Relaxed surfaces of Sc3BiAs (P4/nmm)

Miller indices refer to the conventional cell with roughly a = 4.1 Å, c = 13.7 Å. A slab's termination, or an adsorbate's site, needn't be the most stable one. Unless it was free, the lattice is the bulk crystal's, which may come from another functional.

A (111) slab (8 As, 8 Bi and 24 Sc atoms, net moment 7.5 μB), relaxed in r2SCAN:
40
Lattice="5.8266 0 0 2.9133 13.8802 0 0 0 25.3199" pbc="T T F"
Bi 5.827 1.442 7.159
Sc 2.913 1.995 7.657
Sc 4.383 12.792 8.186
Sc 7.271 12.792 8.186
As 2.913 4.472 8.271
Sc 5.827 4.411 8.541
As 5.827 7.039 8.833
Bi 2.913 10.171 8.97
Sc 2.913 6.954 9.092
Sc 5.827 9.637 9.208
Bi 2.913 0.72 10.284
Sc 5.827 1.226 10.286
Sc 2.913 3.827 11.009
As 5.827 3.754 11.075
Sc 4.362 12.041 11.156
Sc 7.291 12.041 11.156
Sc 5.827 6.416 11.566
As 2.913 6.452 11.662
Sc 2.913 9.074 12.013
Bi 5.827 9.516 12.196
Bi 5.827 0.084 13.123
Sc 2.913 0.525 13.307
As 2.913 3.147 13.657
Sc 5.827 3.184 13.754
As 5.827 5.846 14.245
Sc 4.378 11.439 14.164
Sc 7.276 11.439 14.164
Sc 2.913 5.773 14.311
Sc 5.827 8.374 15.034
Bi 2.913 8.88 15.036
Sc 2.913 13.843 16.111
Sc 2.913 2.646 16.228
Bi 5.827 13.309 16.35
As 5.827 2.561 16.487
Sc 5.827 5.189 16.779
As 2.913 5.128 17.049
Sc 4.357 10.688 17.134
Sc 7.296 10.688 17.134
Sc 2.913 7.604 17.663
Bi 5.827 8.158 18.161

A (001) slab (2 As, 2 Bi and 6 Sc atoms, net moment 1.3 μB), relaxed in r2SCAN with the first 2 atoms held:
10
Lattice="4.1201 0 0 0 4.1201 0 0 0 25.8671" pbc="T T F"
Sc 1.03 1.03 12.729
Bi 3.09 3.09 13.253
As 3.09 3.09 7.349
Sc 1.03 1.03 7.533
Sc 3.09 3.09 10.023
As 1.03 1.03 10.132
Sc 3.09 1.03 15.586
Sc 1.03 3.09 15.586
Bi 1.03 1.03 18.006
Sc 3.09 3.09 18.153

A (115) slab (12 As, 12 Bi and 36 Sc atoms, net moment 11 μB), relaxed in r2SCAN:
60
Lattice="5.8266 0 0 2.9133 19.9088 0 0 0 27.0051" pbc="T T F"
Bi 2.913 4.791 7.476
Sc 5.827 4.484 7.607
As 5.827 15.82 7.866
Sc 2.913 15.791 8.184
Sc 1.446 7.362 8.373
Sc 4.381 7.362 8.373
Bi 2.913 10.003 8.864
Sc 2.913 2.344 9.481
Bi 5.827 2.336 9.648
Sc 5.827 10.177 9.595
As 2.913 13.816 9.753
As 2.913 17.767 9.816
Sc 5.827 14.025 9.86
Sc 5.827 17.493 9.873
Sc 1.462 5.073 10.378
Sc 4.365 5.073 10.378
Bi 5.827 7.703 11.099
Sc 2.913 8.142 11.364
As 5.827 11.888 11.547
Sc 2.913 19.755 11.471
Sc 2.913 11.884 11.588
Bi 2.913 0.208 11.747
Sc 2.913 15.681 11.748
As 5.827 15.734 11.842
Sc 1.452 2.881 12.449
Sc 4.375 2.881 12.449
Bi 2.913 5.561 13.076
Sc 5.827 5.821 13.415
As 2.913 9.809 13.393
Sc 5.827 9.866 13.392
Sc 5.827 13.623 13.613
As 2.913 13.68 13.612
Sc 5.827 17.669 13.59
Bi 2.913 17.928 13.93
Sc 1.462 0.7 14.556
Sc 4.365 0.7 14.556
As 5.827 7.756 15.163
Bi 5.827 3.373 15.258
Sc 2.913 7.809 15.257
Sc 2.913 11.605 15.417
Sc 2.913 3.735 15.534
As 5.827 11.602 15.458
Sc 2.913 15.348 15.641
Bi 5.827 15.786 15.906
Sc 4.365 18.416 16.627
Sc 7.288 18.416 16.627
Sc 5.827 5.997 17.132
Sc 5.827 9.464 17.145
As 2.913 5.722 17.19
As 2.913 9.673 17.252
Bi 2.913 1.245 17.357
Sc 5.827 13.312 17.411
Sc 5.827 1.237 17.524
Bi 2.913 13.487 18.141
Sc 4.381 16.127 18.632
Sc 7.273 16.127 18.632
Sc 2.913 7.699 18.821
As 5.827 7.669 19.139
Sc 5.827 19.006 19.399
Bi 2.913 18.699 19.53

A (212) slab (12 As, 12 Bi and 36 Sc atoms, net moment 7 μB), relaxed in r2SCAN:
60
Lattice="9.2127 0 0 1.8425 14.0625 0 0 0 25.3633" pbc="T T F"
Sc 8.49 1.361 7.656
Bi 6.967 3.879 7.823
Sc 3.106 12.555 7.818
Sc 10.068 9.85 8.114
Bi 5.995 13.288 8.074
As 9.912 7.322 8.4
Sc 2.235 1.647 8.458
As 3.393 10.102 8.562
Sc 9.591 4.752 8.827
Sc 5.175 1.911 9.183
Sc 8.751 13.091 9.274
Sc 3.224 7.617 9.485
Bi 3.255 4.388 9.557
Sc 5.885 10.399 9.619
As 5.959 7.787 10.061
As 8.69 10.625 10.201
Bi 2.255 13.909 10.203
Sc 7.802 2.276 10.439
Sc 6.003 5.182 10.425
Sc 8.727 8.007 10.838
Sc 5.089 13.647 11.039
Sc 2.363 10.852 11.122
Sc 1.418 2.532 11.287
Bi 8.712 4.963 11.671
Bi 5.978 0.323 11.915
As 2.304 8.243 11.864
As 5.052 11.172 11.995
Sc 4.19 2.766 12.082
Sc 2.335 5.634 12.321
Sc 5.071 8.523 12.611
Sc 7.827 11.333 12.752
Sc 8.72 0.16 13.042
Sc 6.865 3.028 13.281
Bi 5.078 5.471 13.448
As 7.846 8.685 13.368
As 10.594 11.614 13.499
Bi 2.343 0.831 13.692
Sc 9.637 3.262 14.076
Sc 1.322 9.005 14.241
Sc 7.809 6.209 14.324
Sc 4.171 11.849 14.526
Sc 5.052 0.612 14.938
Sc 3.253 3.518 14.925
Bi 1.43 5.947 15.161
As 4.207 9.231 15.162
As 6.939 12.07 15.302
Sc 7.013 9.458 15.745
Bi 7.8 1.406 15.806
Sc 9.674 12.24 15.878
Sc 4.147 6.766 16.089
Sc 5.88 3.883 16.18
Sc 1.464 1.042 16.536
As 9.505 9.755 16.801
Sc 8.82 4.147 16.905
As 2.985 12.534 16.963
Sc 2.83 10.007 17.25
Bi 6.903 6.568 17.289
Bi 4.089 1.915 17.54
Sc 9.792 7.302 17.545
Sc 2.565 4.433 17.707

A (113) slab (10 As, 10 Bi and 30 Sc atoms, net moment 9.3 μB), relaxed in r2SCAN:
50
Lattice="5.8266 0 0 2.9133 16.1419 0 0 0 26.1459" pbc="T T F"
As 5.827 3.726 7.671
Bi 2.913 10.482 7.787
Bi 2.913 15.856 7.85
Sc 5.827 10.21 7.94
Sc 2.913 3.775 8.008
Sc 4.379 13.188 8.025
Sc 7.275 13.188 8.025
Sc 2.913 0.047 8.506
As 2.913 5.996 9.211
Sc 5.827 5.727 9.318
As 2.913 2.153 10.041
Sc 5.827 2.203 9.959
Sc 2.913 8.364 10.249
Bi 5.827 8.687 10.505
Sc 4.363 11.458 10.521
Sc 7.291 11.458 10.521
Bi 5.827 14.179 10.587
Sc 2.913 14.65 10.753
Sc 2.913 4.393 11.556
As 5.827 4.4 11.572
As 5.827 0.637 12.283
Sc 2.913 0.673 12.34
Sc 5.827 6.705 12.854
Bi 2.913 12.561 13.041
Bi 2.913 7.103 13.105
Sc 4.371 9.832 13.073
Sc 7.282 9.832 13.073
Sc 5.827 12.96 13.292
Sc 5.827 2.85 13.806
As 2.913 2.885 13.863
Sc 2.913 15.271 14.59
As 5.827 15.264 14.574
Sc 2.913 5.015 15.392
Bi 5.827 5.486 15.559
Sc 4.363 8.207 15.624
Sc 7.291 8.207 15.624
Bi 5.827 10.977 15.64
Sc 2.913 11.3 15.897
As 5.827 1.37 16.104
Sc 2.913 1.319 16.187
Sc 5.827 13.937 16.828
As 2.913 13.668 16.935
Sc 5.827 3.476 17.64
Sc 1.448 6.477 18.121
Sc 4.379 6.477 18.121
Sc 2.913 15.89 18.138
Sc 5.827 9.455 18.206
Bi 2.913 3.808 18.296
Bi 2.913 9.182 18.359
As 5.827 15.939 18.475

A (211) slab (12 As, 12 Bi and 36 Sc atoms, net moment 9.5 μB), relaxed in r2SCAN:
60
Lattice="9.2127 0 0 -3.6851 13.6955 0 0 0 26.1435" pbc="T T F"
Bi 4.186 11.845 7.207
Sc 5.828 0.434 7.826
As 4.359 6.287 8.414
Sc 4.497 8.883 8.449
Sc -2.413 11.483 8.54
Sc 8.702 0.649 8.714
Sc 4.178 3.746 8.651
As -2.163 8.954 9.013
Bi 0.403 12.084 9.077
Bi 6.994 3.15 9.196
Sc 2.357 0.905 9.61
Sc 6.884 6.375 9.585
Sc 0.337 9.077 10.123
Sc 3.195 11.832 10.13
As 0.416 6.426 10.173
Sc 0.447 3.813 10.345
Sc 5.095 1.017 10.653
As 3.161 9.254 10.689
Sc 3.198 6.581 10.955
Bi -3.257 12.513 11.11
Bi 3.204 3.412 11.358
Sc 7.83 1.199 11.62
Sc 6.028 9.341 11.635
As 5.979 6.656 12.031
Sc -0.459 12.124 12.014
Sc 6.011 4.01 12.146
Sc 1.378 1.301 12.595
As -0.488 9.532 12.577
Sc -0.463 6.826 12.82
Bi 2.303 12.738 12.91
Bi -0.46 3.684 13.234
Sc 2.305 9.597 13.323
Sc 4.15 1.426 13.548
As 2.331 6.89 13.567
Sc 5.044 12.413 13.998
Sc 2.302 4.299 14.13
As 5.076 9.766 14.113
Sc 6.91 1.528 14.523
Sc 5.028 7.082 14.509
Bi -1.362 13.01 14.786
Bi 5.099 3.91 15.033
Sc -1.356 9.841 15.189
Sc 0.432 1.71 15.49
As -1.318 7.169 15.455
Sc 1.396 12.61 15.799
Sc 7.861 4.59 16.014
Sc 1.506 7.345 16.021
As 1.427 9.996 15.971
Sc 3.171 1.821 16.533
Sc 4.171 10.047 16.559
Bi 4.062 13.272 16.948
Bi 1.439 4.338 17.066
As 4.005 7.468 17.131
Sc 6.038 2.078 17.43
Sc -2.335 12.676 17.492
Sc 4.255 4.939 17.603
Sc 6.558 7.54 17.695
As -2.516 10.135 17.73
Sc -0.301 2.293 18.318
Bi 6.869 4.578 18.937

A (107) slab (12 As, 12 Bi and 36 Sc atoms, net moment 12.2 μB), relaxed in r2SCAN with the first 35 atoms held:
60
Lattice="4.1201 0 0 0 31.8739 0 0 0 29.5814" pbc="T T F"
Sc 3.09 12.772 11.878
Sc 1.03 6.057 12.122
Sc 1.03 31.128 12.18
Bi 3.09 3.97 12.525
As 3.09 17.625 12.514
As 1.03 10.894 12.724
Bi 1.03 24.548 12.713
Sc 3.09 22.461 13.116
Sc 3.09 29.264 13.058
Sc 1.03 15.746 13.36
Sc 3.09 9.044 13.632
Sc 1.03 2.329 13.877
Sc 1.03 27.4 13.935
Bi 3.09 0.242 14.28
As 3.09 13.897 14.268
As 1.03 7.166 14.478
Bi 1.03 20.821 14.467
Sc 3.09 25.536 14.812
Sc 3.09 18.733 14.87
Sc 1.03 12.018 15.115
Sc 3.09 5.316 15.386
Sc 1.03 30.475 15.631
Sc 1.03 23.672 15.689
As 3.09 10.169 16.022
Bi 3.09 28.388 16.034
As 1.03 3.438 16.233
Bi 1.03 17.093 16.221
Sc 3.09 15.005 16.624
Sc 3.09 21.808 16.566
Sc 1.03 8.291 16.869
Sc 3.09 1.588 17.14
Sc 1.03 19.944 17.443
Sc 1.03 26.747 17.385
As 3.09 6.441 17.776
Bi 3.09 24.66 17.788
Bi 1.03 4.333 7.425
Sc 3.09 2.255 8.024
Sc 1.03 7.159 8.653
Bi 1.03 0.273 9.036
Sc 3.09 5.108 9.565
Sc 3.09 30.142 9.811
Sc 1.03 10.034 10.317
Sc 1.03 3.125 10.376
Sc 3.09 15.919 10.691
Bi 3.09 7.915 10.751
As 1.03 14.326 10.818
Bi 1.03 28.278 10.822
Sc 3.09 1.162 11.261
Sc 3.09 26.324 11.579
As 1.03 31.769 17.893
Sc 3.09 17.873 18.331
Sc 1.03 4.659 18.499
Sc 3.09 30.013 18.741
Sc 1.03 22.768 18.951
As 3.09 3.013 19.524
Bi 3.09 20.701 19.572
As 1.03 28.291 19.556
Sc 1.03 1.308 20.111
As 3.09 31.527 21.233
Sc 1.03 29.978 21.399

A (210) slab (12 As, 12 Bi and 36 Sc atoms, net moment 9.3 μB), relaxed in r2SCAN:
60
Lattice="9.2127 0 0 0 13.571 0 0 0 25.034" pbc="T T F"
Bi 7.005 11.182 7.169
Sc 2.041 13.533 7.41
Sc 6.921 3.071 7.541
As 7.11 5.588 7.637
Sc 7.278 8.146 8.038
Sc 5.089 13.528 8.013
Bi 0.492 2.399 8.057
Sc 0.396 10.709 8.517
As 0.617 8.116 8.603
Sc 0.439 5.481 8.825
Sc 7.917 13.531 8.909
Bi 3.243 11.242 9.041
Sc 3.178 2.817 9.247
As 3.183 5.434 9.399
Sc 3.107 8.066 9.708
Bi 5.959 2.252 10.111
Sc 6.011 10.809 10.059
Sc 1.365 0 10.183
Sc 5.952 5.486 10.199
As 5.927 8.176 10.305
Sc 8.758 2.768 11.021
Sc 4.143 13.539 11.024
Bi 8.728 11.306 11.196
As 8.737 5.403 11.276
Sc 8.802 8.114 11.25
Sc 6.922 0.011 11.956
Sc 2.308 10.815 12.042
Bi 2.294 2.271 12.078
Sc 2.302 5.448 12.079
As 2.286 8.168 12.206
As 5.084 5.403 12.828
Sc 5.062 2.756 12.992
Sc 5.068 8.123 12.955
Bi 5.076 11.3 12.956
Sc 0.448 13.56 13.078
Bi 7.855 2.265 13.838
Sc 7.781 5.457 13.784
As 7.846 8.169 13.758
Sc 3.228 0.032 14.01
Sc 7.825 10.803 14.013
As 1.443 5.395 14.729
Sc 1.418 8.085 14.835
Sc 6.005 0 14.851
Bi 1.411 11.319 14.924
Sc 1.359 2.762 14.975
Sc 4.263 5.505 15.326
As 4.187 8.137 15.635
Sc 4.193 10.754 15.787
Bi 4.128 2.329 15.993
Sc 8.666 0.04 16.125
Sc 6.931 8.09 16.209
As 6.753 5.455 16.431
Sc 6.974 2.862 16.517
Sc 2.282 0.043 17.021
Sc 0.092 5.425 16.996
Bi 6.878 11.172 16.977
As 0.26 7.983 17.397
Sc 0.449 10.5 17.493
Sc 5.329 0.038 17.624
Bi 0.365 2.389 17.865
